Relaxed surfaces of Ba2MgTe3 (Pnma)

Miller indices refer to the conventional cell with roughly a = 9.9 Å, b = 4.8 Å, c = 19.3 Å. A slab's termination, or an adsorbate's site, needn't be the most stable one. Unless it was free, the lattice is the bulk crystal's, which may come from another functional.

A (001) slab (8 Ba, 4 Mg and 12 Te atoms), relaxed in r2SCAN with the first 11 atoms held:
24
Lattice="4.7905 0 0 0 9.8933 0 0 0 33.5004" pbc="T T F"
Ba 3.593 2.389 12.614
Ba 1.198 7.504 14.197
Te 1.198 1.184 14.795
Te 3.593 5.028 15.293
Mg 1.198 3.681 15.987
Ba 3.593 0.766 17.514
Te 1.198 8.047 17.718
Te 1.198 3.1 18.707
Ba 3.593 5.713 18.911
Mg 1.198 8.628 20.438
Te 3.593 0.082 21.132
Te 3.593 6.701 8.097
Ba 1.198 4.148 8.29
Te 3.593 1.802 8.971
Ba 1.198 9.129 9.337
Mg 3.593 6.233 10.826
Te 1.198 4.904 11.647
Te 3.593 8.723 12.016
Te 1.198 6.11 21.581
Ba 1.198 2.612 22.229
Ba 3.593 7.135 23.769
Te 3.593 3.686 24.44
Te 1.198 9.545 25.031
Mg 3.593 1.1 25.086

A (101) slab (16 Ba, 8 Mg and 24 Te atoms), relaxed in r2SCAN:
48
Lattice="4.7905 0 0 0 21.6235 0 0 0 35.7911" pbc="T T F"
Ba 3.593 10.019 8.508
Te 1.198 12.242 9.345
Te 1.198 7.834 9.57
Te 1.198 16.469 10.792
Mg 1.198 10.149 11.246
Ba 3.593 18.855 11.382
Ba 3.593 13.857 11.512
Ba 3.593 6.599 11.851
Te 3.593 10.267 12.641
Te 1.198 21.027 12.568
Te 3.593 3.441 12.726
Mg 3.593 0.8 13.325
Mg 1.198 16.454 13.578
Te 1.198 13.748 14.178
Te 1.198 6.974 14.39
Te 3.593 17.644 14.571
Ba 1.198 3.357 15.249
Ba 1.198 10.439 15.441
Mg 3.593 6.829 15.896
Te 3.593 0.737 16.148
Ba 1.198 19.903 16.173
Ba 3.593 14.769 16.677
Te 3.593 9.078 17.51
Te 3.593 4.709 17.621
Te 1.198 16.914 18.17
Te 1.198 12.546 18.281
Ba 1.198 6.854 19.114
Ba 3.593 1.721 19.618
Te 1.198 20.887 19.643
Mg 1.198 14.794 19.895
Ba 3.593 11.184 20.35
Ba 3.593 18.267 20.542
Te 1.198 3.98 21.22
Te 3.593 14.65 21.401
Te 3.593 7.875 21.613
Mg 3.593 5.169 22.213
Mg 1.198 20.824 22.466
Te 1.198 11.356 23.15
Te 1.198 18.183 23.065
Te 3.593 0.596 23.223
Ba 1.198 15.025 23.94
Ba 1.198 7.766 24.279
Ba 1.198 2.768 24.409
Mg 3.593 11.474 24.545
Te 3.593 5.155 24.999
Te 3.593 13.79 26.222
Te 3.593 9.381 26.446
Ba 1.198 11.604 27.283

A (102) slab (32 Ba, 16 Mg and 48 Te atoms), relaxed in r2SCAN with the first 38 atoms held:
96
Lattice="9.5809 0 0 0 27.59 0 0 0 29.6917" pbc="T T F"
Ba 3.593 11.41 12.647
Ba 8.383 11.41 12.647
Te 3.593 15.169 12.566
Te 8.383 15.169 12.566
Ba 1.198 6.835 12.827
Ba 5.988 6.835 12.827
Ba 1.198 25.325 12.764
Ba 5.988 25.325 12.764
Te 1.198 19.024 12.93
Te 5.988 19.024 12.93
Te 3.593 8.566 14.795
Te 8.383 8.566 14.795
Ba 3.593 20.755 14.897
Ba 8.383 20.755 14.897
Ba 3.593 2.265 14.96
Ba 8.383 2.265 14.96
Ba 1.198 16.18 15.077
Ba 5.988 16.18 15.077
Te 1.198 12.421 15.159
Te 5.988 12.421 15.159
Te 1.198 23.26 15.668
Te 5.988 23.26 15.668
Te 1.198 27.47 15.684
Te 5.988 27.47 15.684
Te 1.198 4.804 15.899
Te 5.988 4.804 15.899
Mg 3.593 6.254 16.34
Mg 8.383 6.254 16.34
Mg 3.593 12.904 16.595
Mg 8.383 12.904 16.595
Te 1.198 19.16 17.138
Te 5.988 19.16 17.138
Ba 1.198 9.409 17.277
Ba 5.988 9.409 17.277
Ba 3.593 25.276 17.342
Ba 8.383 25.276 17.342
Te 3.593 15.525 17.481
Te 8.383 15.525 17.481
Te 8.383 1.81 7.957
Te 1.243 5.559 8.305
Te 5.942 5.559 8.305
Ba 8.383 13.963 8.44
Ba 3.593 22.785 8.422
Ba 8.383 22.868 8.531
Ba 1.212 8.998 8.641
Ba 5.974 8.998 8.641
Te 1.174 16.209 8.764
Te 6.012 16.209 8.764
Te 1.185 20.494 8.769
Te 6.001 20.494 8.769
Te 1.185 25.391 8.85
Te 6.001 25.391 8.85
Mg 8.383 27.044 9.245
Mg 8.383 5.704 9.632
Mg 3.593 26.354 9.644
Mg 3.593 5.819 9.728
Te 1.152 12.013 10.164
Te 6.034 12.013 10.164
Ba 3.593 18.118 10.276
Ba 8.383 18.177 10.331
Ba 1.068 2.423 10.357
Ba 6.117 2.423 10.357
Te 8.383 8.379 10.725
Te 3.593 8.458 10.782
Mg 1.293 14.715 11.043
Mg 5.892 14.715 11.043
Mg 1.201 21.314 11.409
Mg 5.984 21.314 11.409
Te 3.593 0.253 11.859
Te 8.383 22.817 11.944
Te 3.593 22.858 11.877
Te 8.383 0.113 12.011
Te 3.593 4.332 12.085
Te 8.383 4.373 12.12
Mg 1.224 21.847 18.115
Mg 5.962 21.847 18.115
Mg 1.121 0.719 18.369
Mg 6.065 0.719 18.369
Te 8.383 2.327 18.734
Te 3.593 11.398 18.916
Te 3.593 2.199 19.047
Te 3.593 7.135 18.958
Te 8.383 7.168 18.953
Te 8.383 11.504 18.976
Ba 1.175 4.802 19.273
Ba 6.01 4.802 19.273
Ba 8.383 18.716 19.272
Ba 3.593 18.493 19.426
Te 3.593 22.106 19.508
Te 8.383 22.115 19.461
Ba 1.382 13.931 19.595
Ba 5.803 13.931 19.595
Te 1.137 26.011 19.822
Te 6.049 26.011 19.822
Ba 3.593 27.262 21.414
Te 3.593 15.781 21.494

A (111) slab (24 Ba, 12 Mg and 36 Te atoms), relaxed in r2SCAN:
72
Lattice="10.9921 0 0 2.0877 19.705 0 0 0 29.3786" pbc="T T F"
Te 4.507 2.88 8.2
Ba 9.284 15.768 8.38
Te 8.066 12.607 9.008
Mg 5.789 14.009 8.972
Te 10.695 18.794 9.11
Te 6.15 16.692 9.29
Mg 6.47 4.012 9.567
Te 6.392 6.658 9.812
Te 3.448 12.989 9.832
Ba 5.267 0.286 10.14
Ba 6.035 9.996 10.358
Ba 3.207 5.346 10.451
Ba 2.852 16.451 10.555
Ba 10.452 1.67 10.848
Ba 11.381 11.5 10.791
Te 2.635 8.818 11.09
Te 10.778 14.984 11.322
Te 10.895 5.048 11.541
Mg 10.382 17.751 11.663
Te 9.147 9.242 11.842
Te 7.262 2.575 11.933
Te 2.71 1.774 12.107
Mg 11.395 7.703 12.31
Ba 7.423 14.658 12.364
Mg 3.741 12.954 12.692
Ba 7.82 6.116 12.894
Te 12.591 18.692 13.001
Te 8.112 18.081 13.297
Te 6.016 11.587 13.433
Mg 4.873 2.833 13.476
Te 4.252 15.564 13.561
Te 4.362 5.524 13.829
Te 1.509 12.023 14.13
Ba 3.807 9.055 14.41
Ba 4.846 18.938 14.412
Ba 1.22 4.172 14.644
Ba 11.86 15.533 14.735
Ba 8.234 0.767 14.966
Ba 9.273 10.65 14.969
Te 11.571 7.682 15.248
Te 8.718 14.181 15.55
Te 8.828 4.141 15.818
Te 7.064 8.118 15.946
Mg 8.207 16.872 15.903
Te 4.968 1.624 16.082
Te 0.488 1.013 16.377
Ba 5.26 13.589 16.485
Mg 9.339 6.751 16.687
Ba 5.656 5.047 17.014
Mg 1.685 12.002 17.068
Te 10.37 17.931 17.271
Te 5.818 17.131 17.445
Te 3.933 10.463 17.536
Mg 2.698 1.954 17.715
Te 2.185 14.657 17.838
Te 2.301 4.721 18.057
Te 10.444 10.887 18.288
Ba 2.628 18.035 18.53
Ba 1.699 8.205 18.588
Ba 10.227 3.254 18.824
Ba 9.873 14.359 18.927
Ba 7.045 9.709 19.021
Ba 7.813 19.419 19.238
Te 9.632 6.716 19.546
Te 6.688 13.047 19.566
Mg 6.61 15.693 19.811
Te 6.93 3.013 20.088
Te 2.385 0.911 20.268
Mg 7.291 5.697 20.407
Te 5.014 7.098 20.37
Ba 3.796 3.937 20.999
Te 8.573 16.825 21.178
